Relaxed structures from a DFT study of these cases:
- a C vacancy with 3 N in place of 3 Si beside it near the interface of SiO2 on the polar faces of 4H-SiC
- a C vacancy near the interface of SiO2 on the polar faces of 4H-SiC

They can include metastable forms and reference structures, such as a clean host or a free molecule. Learned potentials proposed many of the starting structures, and made any amorphous part.

A periodic cell (C90H8N3O63Si117, charge +4, net moment 1 μB), relaxed in r2SCAN:
281
Lattice="11.0972 0 0 -0.4268 11.089 0 -0.8096 0.6209 25.9901" pbc="T T T"
C 4.056 4.65 0.519
C 3.168 7.648 0.638
C 4.936 1.65 0.666
C 0.966 5.317 0.735
C 6.157 6.883 0.719
C 8.276 9.055 0.717
C 10.852 0.138 0.779
C 7.961 1.066 0.752
C 1.886 2.404 0.785
C 10.011 3.07 0.802
C 7.028 3.912 0.799
C 9.191 6.087 0.817
C 0.188 8.316 0.824
C 5.303 9.838 0.806
C 2.319 10.586 0.78
Si 3.629 2.917 1.242
Si 2.758 5.88 1.176
Si 5.73 5.153 1.302
Si 4.873 8.109 1.343
Si 7.029 10.349 1.279
Si 1.458 0.683 1.394
Si 6.589 2.198 1.363
Si 0.6 3.596 1.397
Si 8.736 4.337 1.396
Si 7.848 7.356 1.361
Si 1.902 8.847 1.355
Si 9.98 9.53 1.385
Si 4.033 11.068 1.379
Si 9.634 1.386 1.507
Si -0.22 6.622 1.453
C 3.622 2.917 3.193
C 5.725 5.134 3.223
C 2.753 5.863 3.155
C 4.875 8.097 3.246
C 7.03 10.34 3.218
C 1.471 0.69 3.291
C 6.595 2.179 3.267
C 0.622 3.628 3.293
C 8.737 4.384 3.282
C -0.215 6.596 3.311
C 7.875 7.344 3.255
C 1.91 8.83 3.261
C 10 9.546 3.281
C 4.038 11.064 3.277
C 9.601 1.41 3.356
Si 2.347 4.143 3.836
Si 4.45 6.366 3.838
Si 6.587 8.602 3.846
Si 6.172 0.462 3.884
Si 3.185 1.202 3.877
Si 0.211 1.911 3.938
Si 8.301 2.658 3.896
Si 5.306 3.411 3.859
Si 10.449 4.866 3.896
Si 7.434 5.619 3.858
Si 1.507 7.098 3.864
Si 9.582 7.83 3.893
Si 3.609 9.34 3.887
Si 0.62 10.048 3.894
Si 8.721 10.773 3.91
C 6.175 0.468 5.81
C 3.184 1.196 5.81
C 0.201 1.905 5.836
C 8.305 2.664 5.796
C 5.309 3.408 5.795
C 2.354 4.136 5.779
C 10.454 4.872 5.792
C 7.437 5.622 5.774
C 4.458 6.372 5.773
C 1.509 7.096 5.782
C 9.585 7.826 5.786
C 6.583 8.599 5.764
C 3.614 9.35 5.809
C 0.621 10.046 5.807
C 8.712 10.773 5.81
Si 1.485 0.674 6.432
Si 9.57 1.408 6.397
Si 6.602 2.195 6.402
Si 3.616 2.901 6.429
Si 0.644 3.639 6.386
Si 8.733 4.394 6.355
Si 5.73 5.136 6.375
Si 2.771 5.856 6.396
Si -0.207 6.605 6.367
Si 7.861 7.362 6.358
Si 4.883 8.105 6.389
Si 1.914 8.828 6.411
Si 10.004 9.549 6.403
Si 7.002 10.308 6.423
Si 4.048 11.077 6.431
C 7.85 7.369 8.246
C 9.556 1.399 8.292
C 6.625 2.23 8.341
C 0.654 3.631 8.278
C 8.773 4.416 8.268
C 5.721 5.144 8.327
C 2.77 5.838 8.333
C -0.192 6.614 8.255
C 4.87 8.107 8.309
C 1.924 8.829 8.327
C 9.994 9.547 8.3
C 1.489 0.661 8.361
C 3.624 2.868 8.419
C 6.977 10.318 8.354
C 4.066 11.111 8.383
Si 10.044 3.109 8.832
Si 9.181 6.186 8.806
Si 7.058 3.963 8.866
Si 4.023 4.588 8.932
Si 1.046 5.353 8.904
Si 6.155 6.89 8.886
Si 3.182 7.572 8.934
Si 0.198 8.332 8.904
Si 8.271 9.081 8.909
Si -0.682 11.266 8.913
Si 7.844 0.957 8.962
Si 1.882 2.39 8.964
Si 5.256 9.827 8.983
Si 2.392 10.545 8.971
Si 4.987 1.724 9.057
N 1.672 2.346 10.741
C 9.978 3.095 10.689
C 9.142 6.177 10.657
C 1.029 5.301 10.818
C 6.137 6.859 10.782
C 3.163 7.521 10.847
C 0.16 8.307 10.799
C 8.204 9.087 10.81
C -0.711 11.264 10.799
C 7.703 1.007 10.92
N 5.379 1.958 10.876
C 2.491 10.506 10.917
Si 8.71 4.416 10.979
C 4.022 4.465 10.97
C 5.078 9.836 10.957
Si 1.458 0.695 11.367
Si 0.559 3.575 11.403
Si 5.842 5.13 11.357
Si -0.275 6.563 11.398
Si 7.856 7.334 11.409
Si 9.958 9.549 11.41
Si 9.522 1.431 11.48
C 6.496 1.769 11.539
Si 2.681 5.845 11.505
Si 4.836 8.028 11.521
Si 1.863 8.763 11.45
Si 6.902 10.288 11.494
N 3.88 10.553 11.623
C 3.835 3.381 11.825
C 8.592 4.301 12.702
C 6.559 2.059 13.096
C 3.583 2.96 13.12
C 3.962 10.872 13.118
C 1.425 0.691 13.186
C 5.831 5.045 13.195
C 0.515 3.59 13.335
C -0.339 6.497 13.29
C 7.869 7.252 13.292
C 1.824 8.757 13.303
C 9.98 9.547 13.27
C 6.985 10.234 13.349
C 9.554 1.429 13.43
C 2.734 5.857 13.377
C 4.889 8.005 13.431
Si 3.132 1.088 13.734
Si 10.114 4.747 13.749
Si 8.298 2.818 13.762
Si 5.408 3.358 13.793
Si 7.607 5.423 13.776
Si 6.102 0.346 13.856
Si 4.526 6.252 13.919
Si 1.345 7.057 13.94
Si 9.561 7.801 13.865
Si 0.586 10.039 13.864
Si 0.199 1.86 13.99
Si 2.124 4.242 14.018
Si 6.636 8.488 14.01
Si 8.694 10.753 13.953
Si 3.494 9.127 14.052
C 8.647 4.323 15.041
O 5.891 0.49 15.443
O 3.022 1.064 15.369
O 5.447 3.463 15.414
H 1.179 7.115 15.385
O 4.833 6.022 15.498
O 9.525 7.932 15.482
O 0.715 10.255 15.48
O 0.506 1.687 15.617
O 1.935 4.403 15.622
O 6.984 8.532 15.618
O 8.707 10.504 15.568
O 3.299 8.891 15.652
H 8.673 4.334 16.128
Si 1.632 0.575 16.161
Si 8.483 8.996 16.167
Si 5.179 4.731 16.442
O 2.484 6.65 17.021
Si 6.152 0.715 17.056
H 10.435 1.786 17.135
Si 2.393 5.039 17.091
Si 3.061 8.171 17.133
O 7.414 1.712 17.215
O 3.856 4.386 17.28
O 6.292 5.084 17.529
O 4.836 1.429 17.68
O 8.8 8.958 17.709
O 6.005 10.338 17.692
O 1.374 11.482 17.738
O 4.526 8.11 17.774
O 9.967 1.431 17.897
O 2.027 9.017 18.028
Si 8.564 2.091 18.322
O 1.509 4.514 18.318
O 8.721 3.718 18.401
O 8.964 6.437 18.613
Si 5.59 9.024 18.578
Si 8.425 7.94 18.919
Si 1.494 10.29 18.9
O 6.808 8.033 18.95
Si 4.539 2.155 19.12
Si 5.899 4.956 19.161
O 2.984 2.549 19.277
O 5.48 3.42 19.365
Si 8.719 5.02 19.39
H 4.843 5.89 19.535
O 0.056 10.061 19.581
O 8.105 1.422 19.719
Si 1.875 3.645 19.673
O 4.922 9.53 19.935
O 7.238 5.184 20.025
O 2.542 10.588 20.108
O 4.99 1.099 20.236
O 0.519 2.932 20.186
O 9.098 8.524 20.245
O 9.802 4.809 20.556
Si 4.086 10.707 20.641
Si -0.995 9.684 20.768
O 2.414 4.615 20.877
Si 8.629 1.134 21.228
O 9.212 10.949 21.24
Si -0.539 3.557 21.265
O 9.485 2.439 21.689
O 1.059 6.684 21.755
O -0.19 9.04 22.021
O 7.323 0.901 22.177
Si 1.626 5.22 22.172
O 4.516 10.625 22.198
O 0.366 4.203 22.469
Si 0.216 7.658 22.735
Si 5.604 11.498 23.047
O 9.979 6.832 23.208
O 2.504 5.456 23.52
O 5.19 1.536 23.818
O 1.16 7.946 24.033
O 8.822 4.5 24.128
O 9.748 2.06 24.328
O 4.18 3.717 24.264
O 5.064 6.019 24.325
O 3.947 8.228 24.288
O 6.697 8.248 24.313
O 6.153 10.655 24.307
O 2.606 1.636 24.401
O 2.396 10.158 24.36
O 8.712 10.397 24.353
O -0.001 11.267 24.353
Si 9.596 5.912 24.466
Si 3.678 5.181 24.602
Si 4.087 2.213 24.751
Si 5.32 7.538 24.827
Si 2.445 8.596 24.761
Si 7.317 9.69 24.838
Si 1.498 11.357 24.915
Si 9.629 11.654 24.89
Si 8.787 3.15 25.052
O -0.096 5.708 25.312
O 7.428 2.171 25.352
O 8.582 6.812 25.383
H 0.994 3.035 25.678
H 6.244 4.516 25.693
H -0.639 8.888 25.717
H 4.459 10.473 25.702

A periodic cell (C90H8N3O63Si117, charge +4, net moment 1 μB), relaxed in r2SCAN:
281
Lattice="11.0972 0 0 -0.4268 11.089 0 -0.8096 0.6209 25.9901" pbc="T T T"
C 4.045 4.64 0.514
C 3.155 7.633 0.636
C 7.944 1.049 0.743
C 4.917 1.636 0.653
C 0.954 5.309 0.736
C 6.142 6.87 0.715
C 8.26 9.034 0.714
C 10.833 0.119 0.771
C 1.867 2.389 0.77
C 9.993 3.057 0.797
C 7.013 3.896 0.794
C 9.17 6.074 0.823
C 0.166 8.296 0.821
C 5.287 9.819 0.796
C 2.299 10.567 0.767
Si 3.61 2.904 1.221
Si 2.74 5.863 1.164
Si 6.575 2.18 1.344
Si 5.718 5.139 1.292
Si 4.86 8.088 1.333
Si 1.88 8.826 1.341
Si 7.017 10.328 1.263
Si 1.438 0.666 1.375
Si 0.583 3.585 1.381
Si 8.72 4.324 1.39
Si -0.241 6.595 1.444
Si 7.835 7.331 1.355
Si 9.964 9.509 1.378
Si 4.014 11.048 1.355
Si 9.617 1.37 1.494
C 2.735 5.851 3.147
C 3.599 2.903 3.176
C 5.71 5.12 3.214
C 4.86 8.076 3.241
C 7.014 10.316 3.208
C 1.445 0.674 3.274
C 9.581 1.393 3.347
C 6.574 2.156 3.253
C 0.597 3.615 3.279
C 8.714 4.365 3.281
C -0.24 6.577 3.311
C 7.855 7.325 3.258
C 1.883 8.81 3.252
C 9.979 9.529 3.28
C 4.013 11.038 3.256
Si 6.15 0.43 3.847
Si 3.159 1.182 3.838
Si 5.29 3.398 3.827
Si 2.318 4.135 3.809
Si 4.432 6.345 3.834
Si 6.573 8.579 3.841
Si 0.188 1.902 3.922
Si 8.281 2.64 3.881
Si 10.423 4.849 3.898
Si 7.416 5.6 3.863
Si 1.478 7.076 3.856
Si 9.562 7.811 3.893
Si 3.584 9.307 3.857
Si 0.597 10.033 3.882
Si 8.703 10.757 3.902
C 2.316 4.136 5.75
C 6.14 0.42 5.776
C 3.156 1.176 5.773
C 0.175 1.903 5.819
C 8.279 2.641 5.788
C 5.293 3.39 5.758
C 10.418 4.851 5.799
C 7.418 5.6 5.784
C 4.442 6.346 5.778
C 1.474 7.074 5.775
C 9.562 7.813 5.794
C 6.569 8.577 5.77
C 3.581 9.297 5.785
C 0.598 10.038 5.803
C 8.694 10.763 5.81
Si 6.572 2.148 6.321
Si 3.583 2.907 6.324
Si 3.999 11.017 6.338
Si 1.451 0.678 6.411
Si 9.553 1.401 6.395
Si 0.616 3.633 6.389
Si 8.703 4.369 6.39
Si 5.715 5.109 6.392
Si 2.745 5.849 6.397
Si -0.241 6.582 6.378
Si 7.845 7.336 6.375
Si 4.871 8.076 6.386
Si 1.875 8.798 6.396
Si 9.984 9.536 6.405
Si 6.989 10.287 6.41
C 1.453 0.695 8.337
C 9.538 1.407 8.29
C 6.558 2.124 8.273
C 3.593 2.89 8.289
C 0.639 3.635 8.29
C 8.702 4.352 8.301
C 5.711 5.087 8.34
C 2.749 5.834 8.323
C -0.241 6.584 8.27
C 7.834 7.343 8.271
C 4.869 8.083 8.327
C 1.879 8.795 8.307
C 9.98 9.548 8.307
C 6.974 10.308 8.367
C 3.972 11.009 8.359
Si 4.853 1.65 8.586
Si 9.135 6.122 8.844
Si 10.035 3.115 8.867
Si 6.986 3.816 8.903
Si 1.028 5.36 8.926
Si 6.147 6.828 8.912
Si 3.165 7.565 8.927
Si 0.16 8.302 8.911
Si 8.27 9.058 8.92
Si 5.268 9.806 8.935
Si 2.245 10.512 8.949
Si -0.702 11.283 8.915
Si 7.845 0.956 8.96
Si 1.914 2.427 8.953
Si 3.998 4.581 8.967
C 10.082 3.11 10.733
C 9.124 6.134 10.7
N 2.105 10.462 10.717
C 6.998 3.619 10.82
C 1.028 5.365 10.842
C 6.131 6.767 10.812
C 3.175 7.583 10.84
C 0.156 8.298 10.812
C 8.247 9.095 10.825
C -0.683 11.322 10.807
C 7.797 1.118 10.937
C 2.061 2.507 10.912
C 3.912 4.434 10.936
C 5.216 9.874 10.986
Si 8.767 4.358 11.136
Si 1.507 0.681 11.364
Si 5.735 4.965 11.427
Si -0.286 6.573 11.427
Si 7.852 7.303 11.431
Si 1.857 8.826 11.395
Si 10.008 9.573 11.421
Si 9.618 1.478 11.505
N 6.936 2.253 11.541
Si 0.617 3.655 11.488
Si 2.717 5.848 11.493
Si 4.862 7.955 11.541
Si 7.069 10.383 11.52
N 3.356 3.125 11.575
C 4.478 10.549 11.901
C 8.763 4.367 12.853
C 6.702 2.213 13.069
C 3.551 2.95 13.11
C 4.128 10.969 13.122
C 1.497 0.651 13.19
C 5.833 5.088 13.256
C -0.286 6.548 13.326
C 7.901 7.281 13.317
C 1.891 8.815 13.268
C 10.034 9.572 13.283
C 0.566 3.641 13.41
C 2.782 5.876 13.381
C 4.94 8.026 13.448
C 7.072 10.29 13.365
C 9.623 1.471 13.467
Si 3.167 1.171 13.745
Si 5.342 3.4 13.75
Si 7.647 5.448 13.834
Si 6.315 0.511 13.87
Si 8.412 2.915 13.906
Si 10.206 4.817 13.899
Si 1.407 7.084 13.925
Si 9.603 7.832 13.884
Si 0.637 10.051 13.884
Si 0.283 1.89 14.002
Si 2.221 4.221 14.036
Si 4.561 6.253 13.959
Si 6.695 8.527 14.028
Si 8.788 10.796 13.983
Si 3.531 9.06 14.077
C 8.712 4.422 15.186
O 6.038 0.652 15.434
O 3.1 1.01 15.373
O 5.382 3.466 15.39
H 1.268 7.211 15.37
O 9.561 7.97 15.5
O 0.759 10.241 15.504
O 0.601 1.69 15.622
O 1.992 4.446 15.641
O 4.835 6.059 15.551
O 7.026 8.597 15.635
O 8.772 10.548 15.594
O 3.324 8.907 15.664
Si 1.697 0.561 16.172
Si 8.534 9.041 16.189
H 8.676 4.442 16.272
Si 5.187 4.725 16.442
Si 6.221 0.803 17.077
Si 2.423 5.061 17.111
O 2.508 6.676 17.054
H -0.553 1.883 17.229
Si 3.086 8.187 17.166
O 7.486 1.784 17.256
O 3.885 4.414 17.33
O 6.331 5.041 17.515
O 4.894 1.501 17.692
O 8.856 9.005 17.729
O 6.037 10.398 17.662
O 4.562 8.164 17.772
O 1.424 11.491 17.754
O 10.033 1.467 17.929
O 2.049 9.034 18.049
O 1.522 4.539 18.328
Si 8.637 2.136 18.366
O 8.801 3.759 18.454
O 9.01 6.483 18.64
Si 5.633 9.083 18.56
Si 8.461 7.986 18.932
O 6.844 8.082 18.921
Si 1.521 10.307 18.925
Si 4.559 2.203 19.141
Si 5.93 4.986 19.149
O 2.995 2.572 19.286
O 5.486 3.468 19.426
Si 8.76 5.071 19.425
H 4.89 5.953 19.485
O 0.083 10.087 19.608
O 8.148 1.442 19.74
Si 1.887 3.672 19.684
O 4.976 9.589 19.921
O 7.263 5.23 20.018
O 2.573 10.596 20.127
O 5.001 1.134 20.247
O 0.524 2.971 20.197
O 9.102 8.578 20.268
O 9.824 4.866 20.609
Si 4.118 10.736 20.647
Si -0.973 9.718 20.797
O 2.43 4.642 20.884
Si 8.656 1.164 21.257
Si -0.522 3.594 21.29
O 9.254 10.993 21.277
O 9.495 2.482 21.708
O 1.052 6.699 21.756
O -0.183 9.052 22.044
O 7.345 0.922 22.195
Si 1.64 5.246 22.18
O 4.546 10.634 22.2
O 0.396 4.216 22.493
Si 0.201 7.657 22.747
Si 5.623 11.511 23.059
O 9.964 6.83 23.21
O 2.518 5.5 23.519
O 5.192 1.546 23.816
O 8.817 4.487 24.119
O 1.137 7.931 24.051
O 4.135 3.706 24.247
O 9.738 2.043 24.324
O 5.073 5.998 24.331
O 3.931 8.198 24.284
O 6.676 8.245 24.299
O 8.705 10.374 24.347
O 6.156 10.662 24.318
O -0.015 11.251 24.342
O 2.598 1.61 24.384
O 2.388 10.137 24.35
Si 9.583 5.904 24.47
Si 3.674 5.179 24.603
Si 4.069 2.203 24.739
Si 5.312 7.522 24.823
Si 2.433 8.577 24.761
Si 7.309 9.674 24.837
Si 1.485 11.335 24.901
Si 9.615 11.636 24.883
Si 8.775 3.139 25.044
O 7.418 2.157 25.341
O -0.107 5.679 25.303
O 8.555 6.794 25.376
H 0.972 3.021 25.664
H 6.233 4.506 25.688
H -0.664 8.867 25.714
H 4.446 10.447 25.692

A periodic cell (C90H8N3O63Si117, charge +3), relaxed in r2SCAN:
281
Lattice="11.0972 0 0 -0.4268 11.089 0 -0.8096 0.6209 25.9901" pbc="T T T"
C 4.044 4.64 0.516
C 3.153 7.634 0.639
C 7.943 1.05 0.748
C 4.918 1.636 0.655
C 0.955 5.311 0.741
C 6.14 6.871 0.717
C 8.258 9.036 0.716
C 10.832 0.12 0.775
C 1.867 2.389 0.772
C 9.993 3.059 0.8
C 7.013 3.898 0.797
C 9.168 6.076 0.828
C 0.165 8.297 0.823
C 5.287 9.82 0.798
C 2.299 10.568 0.77
Si 3.61 2.903 1.226
Si 2.739 5.861 1.169
Si 6.576 2.181 1.35
Si 5.718 5.139 1.297
Si 4.859 8.089 1.338
Si 1.878 8.826 1.346
Si 7.017 10.328 1.269
Si 1.438 0.667 1.38
Si 0.585 3.587 1.385
Si 8.72 4.326 1.394
Si -0.243 6.593 1.445
Si 7.835 7.329 1.358
Si 9.963 9.509 1.382
Si 4.014 11.048 1.36
Si 9.616 1.372 1.498
C 2.734 5.852 3.148
C 3.599 2.904 3.177
C 5.708 5.121 3.216
C 4.858 8.077 3.242
C 7.013 10.317 3.21
C 1.445 0.675 3.276
C 9.58 1.394 3.348
C 6.573 2.157 3.255
C 0.597 3.616 3.28
C 8.714 4.366 3.282
C -0.241 6.578 3.311
C 7.854 7.326 3.258
C 1.883 8.811 3.253
C 9.977 9.53 3.28
C 4.013 11.039 3.258
Si 3.159 1.183 3.845
Si 5.29 3.398 3.835
Si 2.318 4.135 3.815
Si 4.431 6.347 3.838
Si 6.572 8.579 3.845
Si 6.149 0.431 3.854
Si 0.187 1.903 3.926
Si 8.28 2.641 3.887
Si 10.423 4.85 3.901
Si 7.416 5.601 3.867
Si 1.477 7.076 3.86
Si 9.561 7.811 3.896
Si 3.584 9.309 3.863
Si 0.596 10.034 3.887
Si 8.702 10.757 3.907
C 6.139 0.421 5.778
C 3.156 1.178 5.775
C 0.174 1.904 5.82
C 8.277 2.641 5.79
C 5.291 3.39 5.76
C 2.317 4.136 5.751
C 10.417 4.852 5.798
C 7.417 5.601 5.782
C 4.44 6.349 5.776
C 1.473 7.075 5.774
C 9.561 7.814 5.793
C 6.568 8.578 5.77
C 3.58 9.301 5.787
C 0.597 10.039 5.802
C 8.693 10.764 5.81
Si 6.57 2.148 6.335
Si 3.583 2.907 6.338
Si 1.45 0.679 6.416
Si 9.551 1.402 6.401
Si 0.616 3.634 6.395
Si 8.702 4.369 6.395
Si 5.713 5.112 6.396
Si 2.744 5.85 6.401
Si -0.242 6.583 6.382
Si 7.844 7.336 6.378
Si 4.87 8.077 6.39
Si 1.875 8.799 6.399
Si 9.983 9.537 6.409
Si 6.988 10.287 6.416
Si 3.999 11.021 6.351
C 1.452 0.696 8.333
C 9.538 1.408 8.29
C 6.557 2.125 8.276
C 3.592 2.892 8.293
C 0.637 3.636 8.288
C 8.7 4.353 8.295
C 5.708 5.092 8.329
C 2.747 5.836 8.319
C -0.242 6.585 8.269
C 7.834 7.344 8.269
C 4.867 8.086 8.325
C 1.879 8.797 8.306
C 9.98 9.549 8.306
C 6.973 10.307 8.364
C 3.972 11.015 8.362
Si 4.853 1.657 8.622
Si 9.134 6.12 8.848
Si 10.032 3.117 8.873
Si 6.981 3.821 8.908
Si 1.027 5.36 8.93
Si 6.146 6.829 8.912
Si 3.164 7.566 8.929
Si 0.159 8.302 8.914
Si 8.269 9.058 8.922
Si 5.267 9.809 8.942
Si -0.702 11.284 8.919
Si 7.845 0.956 8.972
Si 1.911 2.427 8.963
Si 3.999 4.587 8.973
Si 2.244 10.514 8.952
C 10.082 3.113 10.733
C 9.124 6.131 10.701
N 2.105 10.462 10.715
C 7.01 3.641 10.801
C 1.024 5.366 10.841
C 6.131 6.771 10.808
C 3.173 7.585 10.836
C 0.157 8.297 10.811
C 8.251 9.092 10.823
C -0.679 11.322 10.806
C 7.81 1.112 10.938
C 2.048 2.509 10.912
C 3.912 4.451 10.926
C 5.217 9.879 10.981
Si 8.75 4.347 11.136
Si 1.508 0.687 11.361
Si 5.733 4.955 11.411
Si -0.288 6.568 11.425
Si 7.853 7.299 11.428
Si 1.859 8.826 11.392
Si 10.011 9.574 11.418
Si 9.612 1.477 11.498
N 6.869 2.215 11.514
N 3.402 3.071 11.541
Si 0.619 3.649 11.483
Si 2.722 5.837 11.486
Si 4.861 7.955 11.535
Si 7.077 10.388 11.515
C 4.479 10.553 11.899
C 8.77 4.367 12.853
C 6.709 2.21 13.079
C 3.551 2.947 13.121
C 4.134 10.962 13.127
C 1.502 0.65 13.189
C 5.832 5.079 13.247
C -0.284 6.546 13.325
C 7.902 7.278 13.314
C 1.894 8.813 13.264
C 10.036 9.569 13.281
C 0.568 3.64 13.411
C 2.782 5.874 13.377
C 4.942 8.023 13.442
C 7.074 10.289 13.362
C 9.63 1.469 13.463
Si 3.172 1.176 13.742
Si 5.343 3.385 13.74
Si 7.646 5.438 13.826
Si 6.318 0.517 13.867
Si 8.401 2.905 13.893
Si 10.207 4.809 13.896
Si 4.562 6.245 13.946
Si 1.412 7.08 13.918
Si 9.605 7.827 13.878
Si 0.64 10.05 13.877
Si 0.284 1.889 13.993
Si 2.235 4.205 14.019
Si 6.696 8.527 14.018
Si 8.79 10.799 13.975
Si 3.538 9.07 14.064
C 8.709 4.414 15.182
O 6.042 0.634 15.44
O 3.101 1.006 15.375
O 5.388 3.463 15.387
H 1.27 7.214 15.362
O 4.836 6.058 15.543
O 9.56 7.969 15.497
O 0.761 10.235 15.501
O 0.594 1.682 15.621
O 2.003 4.441 15.632
O 7.025 8.598 15.631
O 8.775 10.548 15.59
O 3.333 8.912 15.657
Si 1.697 0.557 16.162
Si 8.533 9.041 16.176
H 8.672 4.441 16.267
Si 5.191 4.723 16.428
Si 6.22 0.803 17.071
Si 2.431 5.059 17.094
O 2.515 6.676 17.051
Si 3.09 8.188 17.148
H 10.504 1.809 17.158
O 7.483 1.786 17.26
O 3.893 4.416 17.33
O 6.332 5.039 17.51
O 4.894 1.505 17.688
O 8.853 9.004 17.721
O 6.036 10.404 17.678
O 1.422 11.488 17.748
O 4.562 8.168 17.771
O 10.035 1.467 17.927
O 2.053 9.03 18.042
O 1.53 4.543 18.32
Si 8.64 2.135 18.36
O 8.801 3.757 18.461
O 9.01 6.484 18.642
Si 5.632 9.083 18.56
Si 8.46 7.988 18.923
O 6.844 8.083 18.923
Si 1.525 10.305 18.914
Si 4.559 2.205 19.134
Si 5.926 4.987 19.138
O 2.994 2.57 19.289
O 5.481 3.472 19.431
Si 8.755 5.071 19.424
H 4.889 5.956 19.476
O 0.09 10.083 19.606
O 8.159 1.444 19.74
Si 1.889 3.678 19.673
O 4.977 9.58 19.928
O 7.257 5.233 20.014
O 2.576 10.595 20.12
O 5.005 1.132 20.238
O 0.523 2.981 20.19
O 9.103 8.58 20.261
O 9.815 4.868 20.614
Si 4.12 10.736 20.641
Si -0.969 9.716 20.791
O 2.431 4.645 20.88
Si 8.662 1.164 21.256
Si -0.522 3.598 21.287
O 9.259 10.991 21.276
O 9.503 2.48 21.71
O 1.053 6.699 21.757
O -0.184 9.048 22.042
O 7.349 0.923 22.193
Si 1.643 5.245 22.177
O 4.546 10.643 22.197
O 0.398 4.217 22.49
Si 0.201 7.655 22.748
Si 5.624 11.516 23.058
O 9.965 6.828 23.213
O 2.521 5.499 23.516
O 5.194 1.551 23.814
O 8.819 4.486 24.12
O 1.138 7.931 24.05
O 4.132 3.707 24.248
O 9.739 2.045 24.327
O 5.071 6 24.331
O 3.929 8.198 24.286
O 6.671 8.249 24.3
O 8.703 10.378 24.349
O 6.156 10.664 24.315
O -0.016 11.253 24.345
O 2.601 1.607 24.385
O 2.384 10.136 24.352
Si 9.585 5.904 24.477
Si 3.673 5.179 24.608
Si 4.07 2.203 24.744
Si 5.31 7.523 24.829
Si 2.431 8.576 24.768
Si 7.307 9.677 24.841
Si 1.484 11.335 24.907
Si 9.615 11.638 24.889
Si 8.776 3.14 25.049
O 7.419 2.159 25.343
O -0.104 5.674 25.303
O 8.552 6.792 25.375
H 0.972 3.021 25.666
H 6.233 4.507 25.691
H -0.666 8.868 25.716
H 4.446 10.449 25.694
